Relaxed crystal structures

KCuMnSe2 (I-4m2), relaxed in r2SCAN:
{"group": "I-4m2", "cell": {"a": 4.058, "c": 13.892}, "sites": [["K", "2a", 0, 0, 0], ["Cu", "2c", 0, 0.5, 0.25], ["Mn", "2d", 0, 0.5, 0.75], ["Se", "4e", 0, 0, 0.3576]]}

KY2CuSe4 (Cmcm), relaxed in r2SCAN:
{"group": "Cmcm", "cell": {"a": 4.104, "b": 13.981, "c": 14.298}, "sites": [["K", "4c", 0, 0.1116, 0.25], ["Y", "8f", 0, 0.3654, 0.0643], ["Cu", "4c", 0, 0.8398, 0.25], ["Se", "8f", 0, 0.7347, 0.1125], ["Se", "4c", 0, 0.4352, 0.25], ["Se", "4a", 0, 0, 0]]}

KCuCdSe2 (I-4m2), relaxed in r2SCAN:
{"group": "I-4m2", "cell": {"a": 4.165, "c": 14.217}, "sites": [["K", "2a", 0, 0, 0], ["Cu", "2c", 0, 0.5, 0.25], ["Cd", "2d", 0, 0.5, 0.75], ["Se", "4e", 0, 0, 0.3643]]}

KCuMgSe2 (I-4m2), relaxed in r2SCAN:
{"group": "I-4m2", "cell": {"a": 4.116, "c": 14.003}, "sites": [["K", "2a", 0, 0, 0], ["Cu", "2c", 0, 0.5, 0.25], ["Mg", "2d", 0, 0.5, 0.75], ["Se", "4e", 0, 0, 0.3579]]}

K2LiCuSe2 (P-4m2), relaxed in r2SCAN:
{"group": "P-4m2", "cell": {"a": 4.387, "c": 7.279}, "sites": [["Cu", "1a", 0, 0, 0], ["Li", "1b", 0.5, 0.5, 0], ["Se", "2g", 0, 0.5, 0.1879], ["K", "2g", 0, 0.5, 0.6637]]}

K2AgCuSe2 (P-4m2), relaxed in r2SCAN:
{"group": "P-4m2", "cell": {"a": 4.424, "c": 7.541}, "sites": [["Cu", "1a", 0, 0, 0], ["Ag", "1b", 0.5, 0.5, 0], ["Se", "2g", 0, 0.5, 0.2039], ["K", "2g", 0, 0.5, 0.6631]]}

KCuTi2Se4 (R-3m), relaxed in r2SCAN:
{"group": "R-3m", "cell": {"a": 3.766, "c": 40.756}, "sites": [["Cu", "3a", 0, 0, 0], ["K", "3b", 0, 0, 0.5], ["Ti", "6c", 0, 0, 0.073], ["Se", "6c", 0, 0, 0.3693], ["Se", "6c", 0, 0, 0.2244]]}

KCu2Se2 (I4/mmm), relaxed in r2SCAN:
{"group": "I4/mmm", "cell": {"a": 3.919, "c": 13.958}, "sites": [["K", "2a", 0, 0, 0], ["Cu", "4d", 0, 0.5, 0.25], ["Se", "4e", 0, 0, 0.3555]]}

KLi2CuSe2 (P4/nmm), relaxed in r2SCAN:
{"group": "P4/nmm", "origin": 2, "cell": {"a": 4.287, "c": 13.216}, "sites": [["Cu", "2a", 0.75, 0.25, 0], ["Li", "4f", 0.75, 0.25, 0.2135], ["Se", "2c", 0.25, 0.25, 0.1032], ["Se", "2c", 0.25, 0.25, 0.6745], ["K", "2c", 0.25, 0.25, 0.4126]]}

K3Li2CuSe3 (P-4m2), relaxed in r2SCAN:
{"group": "P-4m2", "cell": {"a": 4.42, "c": 21.798}, "sites": [["Li", "1a", 0, 0, 0], ["Li", "1b", 0.5, 0.5, 0], ["Cu", "2e", 0, 0, 0.3341], ["Li", "2f", 0.5, 0.5, 0.3341], ["Se", "2g", 0, 0.5, 0.0652], ["Se", "2g", 0, 0.5, 0.728], ["Se", "2g", 0, 0.5, 0.3963], ["K", "2g", 0, 0.5, 0.8853], ["K", "2g", 0, 0.5, 0.2227], ["K", "2g", 0, 0.5, 0.5546]]}

KAgCuSe2 (I-4m2), relaxed in r2SCAN:
{"group": "I-4m2", "cell": {"a": 4.098, "c": 13.971}, "sites": [["K", "2a", 0, 0, 0], ["Cu", "2c", 0, 0.5, 0.25], ["Ag", "2d", 0, 0.5, 0.75], ["Se", "4e", 0, 0, 0.3629]]}
